Relaxed structures from a DFT study of an N vacancy near the interface of Si3N4 on the polar faces of GaN

They can include metastable forms and reference structures, such as a clean host or a free molecule. Learned potentials proposed many of the starting structures, and made any amorphous part.

A periodic cell (Ga150H42N291Si100, charge -1), relaxed in HSE06:
583
Lattice="11.0371 11.4701 0 -11.9201 11.4701 0 -0.2932 -0.2245 23.9293" pbc="T T T"
H -4.259 10.306 0.017
H 7.223 10.317 0.028
N -1.757 12.696 0.429
N 0.029 6.621 0.548
N 9.722 12.698 0.454
N -0.408 18.098 0.53
N -2.295 4.4 0.688
N -2.731 15.872 0.678
N 0.762 3.56 0.842
N 2.168 8.855 0.833
N -0.941 9.631 0.781
N -7.176 11.084 0.775
N 4.313 11.092 0.785
N -4.93 13.436 0.812
N 6.555 13.435 0.818
N -8.082 14.179 0.842
N 3.399 14.187 0.831
N 0.323 15.034 0.822
N -5.786 16.449 0.761
N 5.687 16.451 0.754
N 1.721 20.331 0.838
N -1.383 21.106 0.793
N 3.057 5.773 0.883
N -3.176 7.355 0.925
N -6.218 8.079 0.894
N 5.266 8.077 0.897
N -10.237 11.902 0.867
N 1.247 11.9 0.853
N 2.613 17.251 0.876
N -3.614 18.828 0.923
N -4.067 10.403 1.002
N 7.417 10.403 1.014
Ga -3.181 13.968 1.24
Ga -1.346 7.836 1.349
Ga -2.251 10.97 1.302
Ga 9.229 10.972 1.325
Ga -0.039 13.149 1.347
Ga 8.299 13.968 1.259
Ga -1.786 19.309 1.348
Ga 0.402 1.68 1.373
Ga -0.527 4.87 1.42
Ga 4.754 6.26 1.417
Ga 1.782 7.027 1.368
Ga 0.84 10.18 1.385
Ga -5.395 11.743 1.447
Ga 2.936 12.373 1.447
Ga -6.231 14.645 1.411
Ga 5.251 14.644 1.405
Ga -0.965 16.345 1.404
Ga 4.31 17.732 1.411
Ga 1.337 18.502 1.364
Ga 0.395 21.653 1.401
Ga 2.582 4.082 1.47
Ga -3.635 5.559 1.452
Ga -7.565 9.338 1.495
Ga 3.918 9.338 1.492
Ga 6.092 11.744 1.461
Ga -8.546 12.369 1.459
Ga 2.141 15.556 1.454
Ga -4.072 17.032 1.452
Ga -4.482 8.615 1.554
Ga 7 8.615 1.563
N 0.35 1.748 3.349
N -0.515 4.835 3.34
N -1.378 7.847 3.308
N -2.268 10.942 3.282
N 9.215 10.943 3.305
N -0.093 13.22 3.323
N -3.132 13.985 3.258
N 8.354 13.98 3.276
N -0.959 16.311 3.325
N 1.243 18.566 3.35
N -1.82 19.322 3.311
N 2.564 4.007 3.413
N -3.608 5.551 3.374
N 4.811 6.323 3.387
N 1.688 7.093 3.35
N -7.576 9.369 3.413
N 3.907 9.368 3.409
N 0.809 10.125 3.356
N -5.397 11.673 3.398
N 6.091 11.671 3.409
N -8.451 12.424 3.409
N 3.033 12.424 3.397
N -6.274 14.74 3.371
N 5.211 14.737 3.365
N 2.124 15.478 3.396
N -4.051 17.027 3.374
N 4.37 17.792 3.381
N 0.366 21.598 3.372
N -4.483 8.616 3.456
N 6.998 8.618 3.466
Ga 0.799 3.517 4.009
Ga -2.271 4.274 3.986
Ga 3.021 5.813 3.989
Ga -0.054 6.605 4.016
Ga -3.135 7.337 4.01
Ga 2.119 8.865 4.017
Ga -0.956 9.651 3.963
Ga -4.033 10.432 3.995
Ga 7.451 10.431 4.017
Ga -10.244 11.927 3.994
Ga 1.236 11.928 3.969
Ga -1.839 12.715 3.97
Ga 9.645 12.712 4.002
Ga -4.916 13.475 3.952
Ga 6.568 13.472 3.962
Ga -8.026 14.212 4.035
Ga 3.456 14.211 4.018
Ga 0.355 14.989 3.981
Ga -2.715 15.746 3.974
Ga -5.824 16.509 4.025
Ga 5.657 16.505 4.018
Ga 2.577 17.282 3.975
Ga -0.501 18.078 4.014
Ga -3.575 18.811 4.021
Ga 1.674 20.336 4.025
Ga -1.397 21.121 3.983
Ga -6.256 8.088 4.056
Ga 5.225 8.089 4.063
Ga -7.143 11.163 4.058
Ga 4.341 11.161 4.052
N -2.267 4.285 5.936
N -3.149 7.349 5.948
N -0.966 9.654 5.918
N -4.045 10.422 5.942
N 1.238 11.941 5.939
N -1.846 12.708 5.926
N -4.928 13.47 5.924
N 6.561 13.466 5.933
N 0.358 15.001 5.932
N -2.718 15.759 5.925
N 2.572 17.286 5.94
N -1.402 21.126 5.942
N -1.392 1.232 5.964
N 0.804 3.523 5.964
N -5.37 5.042 5.958
N 3.015 5.819 5.955
N -0.068 6.591 5.959
N -6.263 8.103 5.988
N 5.219 8.105 5.995
N -9.358 8.884 5.972
N 2.125 8.883 5.96
N 7.447 10.421 5.967
N -7.15 11.169 5.999
N 4.341 11.165 5.989
N -10.242 11.938 5.966
N -8.03 14.227 5.985
N 3.456 14.227 5.963
N -5.818 16.518 5.967
N -0.519 18.066 5.959
N -3.589 18.825 5.962
Ga 0.372 1.745 6.632
Ga -2.722 2.504 6.592
Ga 2.57 4.043 6.617
Ga -0.504 4.803 6.603
Ga -3.602 5.56 6.565
Ga 4.773 6.316 6.621
Ga 1.707 7.101 6.605
Ga -1.386 7.879 6.585
Ga -4.485 8.632 6.569
Ga 6.99 8.634 6.595
Ga -7.594 9.38 6.613
Ga 3.886 9.382 6.617
Ga -10.681 10.16 6.624
Ga 0.799 10.159 6.594
Ga -2.282 10.926 6.577
Ga 9.206 10.921 6.621
Ga -5.374 11.691 6.592
Ga 6.11 11.687 6.607
Ga -8.484 12.449 6.628
Ga 3.005 12.445 6.599
Ga -0.08 13.22 6.582
Ga -3.172 13.977 6.574
Ga -6.258 14.729 6.598
Ga 5.225 14.723 6.589
Ga 2.127 15.503 6.587
Ga -0.953 16.272 6.583
Ga -4.049 17.035 6.57
Ga 4.333 17.777 6.597
Ga 1.26 18.563 6.593
Ga -1.831 19.357 6.609
N -2.724 2.515 8.542
N -3.609 5.572 8.501
N -6.701 6.298 8.543
N 1.709 7.119 8.546
N -1.389 7.899 8.525
N -4.497 8.636 8.511
N 6.977 8.641 8.537
N 3.879 9.376 8.548
N -2.301 10.934 8.524
N 3.01 12.451 8.541
N -0.085 13.235 8.537
N -3.184 13.987 8.524
N -6.27 14.729 8.547
N 5.219 14.72 8.537
N 2.126 15.501 8.543
N -0.947 16.28 8.532
N -4.058 17.052 8.505
N 1.262 18.568 8.534
N 0.381 1.749 8.603
N 2.569 4.051 8.577
N -0.491 4.815 8.554
N 4.772 6.315 8.568
N -7.599 9.369 8.551
N -10.676 10.16 8.594
N 0.793 10.164 8.552
N 9.204 10.923 8.58
N -5.394 11.683 8.551
N 6.097 11.678 8.566
N -8.488 12.456 8.582
N -1.83 19.387 8.558
Ga -2.276 4.318 9.139
Ga -3.159 7.363 9.117
Ga -6.257 8.091 9.139
Ga -2.733 15.787 9.126
Ga -0.513 18.085 9.141
Ga -3.608 18.838 9.141
Ga -1.4 1.243 9.202
Ga -5.36 5.025 9.159
Ga 2.998 5.838 9.24
Ga -0.055 6.629 9.158
Ga 5.208 8.112 9.188
Ga -9.358 8.869 9.221
Ga 2.125 8.898 9.238
Ga -0.977 9.688 9.204
Ga -4.06 10.412 9.17
Ga 7.43 10.41 9.205
Ga 4.305 11.148 9.197
Ga -7.176 11.156 9.179
Ga 1.246 11.955 9.181
Ga -1.852 12.714 9.158
Ga -4.946 13.467 9.184
Ga 6.546 13.462 9.189
Ga -8.037 14.244 9.23
Ga 3.448 14.229 9.204
Ga 0.377 15.004 9.218
Ga -5.811 16.51 9.176
Ga 2.56 17.279 9.196
Ga 0.827 3.537 9.257
Ga -10.227 11.926 9.285
Ga -1.388 21.16 9.293
N -3.156 7.381 11.031
N -2.736 15.821 11.049
N -1.418 1.259 11.14
N -2.271 4.362 11.064
N -5.344 4.989 11.109
N -0.053 6.678 11.08
N -6.248 8.053 11.076
N 5.211 8.089 11.117
N -4.089 10.405 11.137
N -7.22 11.104 11.114
N 4.269 11.103 11.126
N 1.242 11.982 11.103
N -1.876 12.725 11.097
N -5.799 16.474 11.123
N 2.555 17.283 11.142
N -0.518 18.117 11.06
N -3.599 18.854 11.055
N 2.98 5.864 11.191
N -9.346 8.841 11.177
N 2.106 8.928 11.19
N -1.026 9.744 11.179
N 7.421 10.409 11.17
N -4.948 13.446 11.15
N 6.556 13.451 11.151
N 3.451 14.237 11.156
N -8.04 14.252 11.184
N 0.378 15.029 11.208
N 0.826 3.555 11.253
N -10.22 11.908 11.258
N -1.38 21.219 11.325
Ga -0.972 16.347 11.647
Ga -2.703 2.584 11.705
Ga -0.508 4.909 11.67
Ga -3.614 5.629 11.72
Ga -6.69 6.254 11.705
Ga -1.409 7.921 11.719
Ga -4.495 8.594 11.699
Ga 6.972 8.601 11.736
Ga -7.562 9.29 11.746
Ga -5.466 11.643 11.713
Ga 6.019 11.645 11.719
Ga -3.159 14.039 11.677
Ga -4.067 17.095 11.74
Ga -1.851 19.373 11.744
Ga 4.784 6.293 11.76
Ga 0.777 10.226 11.795
Ga -2.383 11.009 11.807
Ga 3.001 12.43 11.821
Ga -0.098 13.21 11.79
Ga -6.268 14.706 11.786
Ga 5.217 14.685 11.768
Ga 1.219 18.528 11.812
Ga 0.348 1.733 11.852
Ga 2.601 4.098 11.945
Ga 1.673 7.166 11.887
Ga 3.894 9.311 11.92
Ga 9.117 11.017 11.873
Ga -8.452 12.45 11.868
Ga 2.161 15.525 11.91
Ga -10.563 10.114 12.005
H -0.188 12.992 13.332
H 0.221 1.533 13.396
H 0.724 10.389 13.384
H 3.115 12.502 13.397
H -8.231 12.57 13.443
N -2.944 14.378 13.527
N -2.5 2.968 13.558
N -0.658 5.26 13.606
N -3.39 5.777 13.635
N -6.461 6.091 13.6
N 5.087 6.087 13.632
N -1.521 7.857 13.622
N -4.512 8.282 13.593
N 6.961 8.27 13.616
N -5.802 11.487 13.554
N 5.72 11.557 13.557
N -1.104 16.635 13.593
N -1.943 19.254 13.634
N -7.432 8.67 13.741
N -3.815 17.199 13.655
N 0.946 18.595 13.735
N 2.963 4.315 13.824
N 1.342 7.372 13.798
N 3.956 8.616 13.771
N 2.53 15.731 13.789
N -2.875 11.409 13.904
N 8.612 11.48 13.938
N -6.329 14.589 13.896
N 5.159 14.598 13.878
H 0.012 4.605 14.034
N -9.917 9.809 13.959
H -0.426 15.976 13.997
Si -2.298 4.595 14.085
H -7.228 9.602 14.128
H -5.359 14.857 14.094
H 6.131 14.867 14.07
Si -2.741 15.991 14.084
Si -3.095 7.421 14.151
Si -5.994 7.602 14.191
Si 5.399 7.675 14.208
Si -3.549 18.855 14.159
Si -0.239 6.924 14.29
Si -0.671 18.282 14.261
H -2.132 10.886 14.409
H 0.078 14.065 14.428
Si -7.343 16.138 14.38
Si 4.128 16.104 14.355
H 0.47 2.683 14.457
H 9.35 10.986 14.487
Si 1.929 19.799 14.478
Si -4.5 11.149 14.609
Si 6.991 11.182 14.629
Si -6.255 12.813 14.607
Si 5.248 12.828 14.635
Si 2.473 8.39 14.682
Si -3.019 13.131 14.683
Si 8.437 13.197 14.72
N 0.175 14.785 15.147
N 0.574 3.42 15.156
Si 2.196 3.924 15.291
Si 1.136 10.314 15.29
Si -10.572 10.597 15.257
N -4.597 12.813 15.282
N 6.879 12.854 15.335
Si 1.775 15.34 15.261
N 1.235 12.066 15.43
N -10.376 12.271 15.518
N -2.247 4.336 15.749
N -0.628 10.447 15.652
N -2.664 15.675 15.741
N -1.235 22.124 15.678
N -1.704 13.182 15.819
N 2.961 14.169 15.833
N -1.339 1.847 15.915
N -5.791 7.634 15.902
N 5.709 7.645 15.922
N -3.018 7.839 15.866
N -4.886 10.157 15.923
N 6.641 10.175 15.941
N -7.231 11.945 15.909
N 4.292 11.934 15.928
N -8.54 14.217 15.858
N -3.442 19.299 15.863
N -0.392 6.803 16.039
N -0.83 18.219 16.009
Si -0.414 12.115 16.148
N -7.21 16.307 16.115
N 4.267 16.278 16.087
Si -0.837 3.472 16.175
N -8.679 8.027 16.168
Si -1.239 14.815 16.159
Si -0.073 0.805 16.293
N 2.86 7.919 16.344
Si 2.642 12.59 16.258
Si -8.874 12.653 16.282
H -2.405 5.118 16.368
N 1.959 5.248 16.438
Si -4.446 8.571 16.44
Si 7.055 8.575 16.435
H -2.823 16.444 16.377
N 1.52 16.691 16.386
Si -1.679 7.584 16.917
Si -7.106 7.914 16.895
N -10.189 10.015 16.892
Si 5.314 10.844 16.929
Si -6.196 10.855 16.915
Si -2.106 19.019 16.893
Si 4.454 7.899 16.986
Si -7.38 14.816 16.999
Si 4.105 14.784 16.982
N 1.387 10.014 17.091
H -5.493 13.524 17.081
H 6.004 13.521 17.093
Si 0.058 17.177 17.137
Si 3.462 5.413 17.233
Si 0.505 5.764 17.172
Si 3.009 16.839 17.196
Si -0.276 10.133 17.326
Si -0.804 21.654 17.292
N -7.233 9.567 17.512
N -0.398 4.216 17.624
Si -8.966 9.151 17.591
N 4.311 9.557 17.582
N -0.823 15.63 17.591
Si 2.59 9.103 17.721
N -6.224 13.821 17.73
N 5.269 13.823 17.738
H -5.094 17.489 17.843
H -4.656 6.036 17.853
N -0.575 11.74 17.93
N -9.312 12.818 17.929
N 2.152 12.81 17.891
N -1.608 20.36 17.928
N -0.132 0.298 18.009
N -1.161 8.889 17.963
N -2.069 6.422 18.107
N -2.503 17.863 18.085
N 3.622 18.15 18.093
N 3.508 4 18.222
N 4.157 6.653 18.177
N 7.104 8.749 18.161
N -4.394 8.754 18.152
N -5.069 11.574 18.175
N 6.43 11.582 18.193
N 3.064 15.45 18.195
H 1.652 12.039 18.306
H -9.859 12.075 18.334
N 0.626 6.737 18.624
N 0.175 18.185 18.571
H -3.19 13.588 18.7
H 8.331 13.595 18.652
Si -3.537 5.976 18.809
Si -3.976 17.432 18.797
Si -4.097 10.347 18.875
Si 7.384 10.342 18.887
Si -9.23 14.19 18.946
Si 2.246 14.167 18.92
Si -1.84 15.331 19.024
N -1.811 2.195 19.125
Si -1.402 3.879 19.057
N -2.249 13.652 19.073
Si -6.011 12.73 19.154
Si 5.475 12.729 19.163
N -3.111 4.411 19.349
N -9.365 8.827 19.326
Si -1.523 12.129 19.349
N -3.549 15.866 19.342
Si -1.1 0.668 19.425
Si -0.897 6.504 19.391
N 2.186 8.785 19.437
Si -1.336 17.954 19.365
N -2.485 10.66 19.489
N 8.997 10.652 19.501
Si -1.355 9.281 19.649
Si -1.798 20.744 19.629
Si -4.967 8.111 19.716
Si 6.522 8.105 19.728
Si 3.843 17.729 19.813
Si 4.311 6.247 19.877
Si 1.171 18.711 19.92
N 1.316 3.011 19.977
Si 1.626 7.228 19.992
N -6.934 11.382 19.954
N 4.56 11.377 19.974
N 0.884 14.475 19.96
N -0.536 4.963 20.091
N -8.086 13.741 20.123
N 3.399 13.733 20.099
N -0.972 16.416 20.057
N -6.466 16.34 20.215
N 4.995 16.357 20.171
N -4.402 18.303 20.247
N 2.585 5.824 20.312
N -3.973 6.848 20.255
N -1.57 7.76 20.34
N -6.576 7.91 20.262
N 4.93 7.902 20.327
N -4.826 9.738 20.316
N 6.661 9.734 20.327
N 2.134 17.31 20.261
N -2.007 19.219 20.306
Si -4.359 4.027 20.441
N -5.503 13.919 20.374
N 5.968 13.933 20.378
Si -4.794 15.491 20.444
N -9.773 11.771 20.505
N 1.721 11.763 20.511
Si 1.138 4.635 20.627
N -0.005 9.871 20.594
Si -9.752 10.043 20.571
Si 1.745 10.034 20.613
Si 0.7 16.103 20.598
N -0.457 21.339 20.586
Si 4.462 14.817 20.748
Si -6.687 9.724 20.797
Si 4.806 9.717 20.827
Si -8.14 12.18 20.8
Si 3.352 12.182 20.805
Si -7.003 14.799 20.774
Si 0.705 13.048 21.041
N -0.477 0.919 21.145
Si 1.142 1.583 21.057
H -0.36 10.705 21.08
N -0.916 12.392 21.106
H -0.817 22.15 21.101
Si -2.782 7.357 21.477
H 0.162 8.202 21.522
Si -3.209 18.82 21.462
N 0.267 18.811 21.536
H -0.278 19.671 21.485
N 0.704 7.34 21.584
N -8.33 9.87 21.665
N 3.166 9.878 21.711
Si -4.207 10.076 21.913
Si 7.287 10.071 21.922
N -3.539 11.732 22.143
N -4.113 4.291 22.178
N 7.948 11.728 22.159
N -4.544 15.75 22.18
N 0.774 4.81 22.335
N -3.277 8.726 22.33
N 8.224 8.717 22.321
N 0.343 16.282 22.308
N -1.933 6.009 22.371
N -5.941 10.133 22.398
N 5.56 10.142 22.42
N -7.392 15.077 22.426
N 4.073 15.097 22.403
N -2.36 17.474 22.351
Si -1.661 1.243 22.511
N 1.679 2.285 22.545
N -1.355 3.016 22.532
H -4.339 12.279 22.475
H 7.141 12.268 22.487
N -7.844 12.391 22.476
N 3.652 12.405 22.479
Si -2.099 12.711 22.477
N 1.241 13.754 22.53
N -1.79 14.486 22.513
H -5.989 6.11 22.554
H 5.498 6.102 22.564
Si -0.596 17.688 22.632
Si -0.168 6.214 22.657
Si -2.508 4.381 22.843
Si -2.939 15.849 22.833
Si -6.125 16.175 22.938
Si 5.343 16.183 22.931
Si 0.381 3.334 23.05
Si -7.42 10.813 22.954
Si 4.078 10.827 22.967
Si 2.99 13.867 23.039
Si -0.056 14.806 23.029
Si -8.49 13.858 23.051
H 1.935 8.63 23.743
H -1.304 9.386 23.692
H 1.482 20.111 23.748
H -1.746 20.867 23.703
H -3.518 7.293 23.846
H -6.474 7.91 23.806
H 5.014 7.907 23.809
H -3.957 18.77 23.844
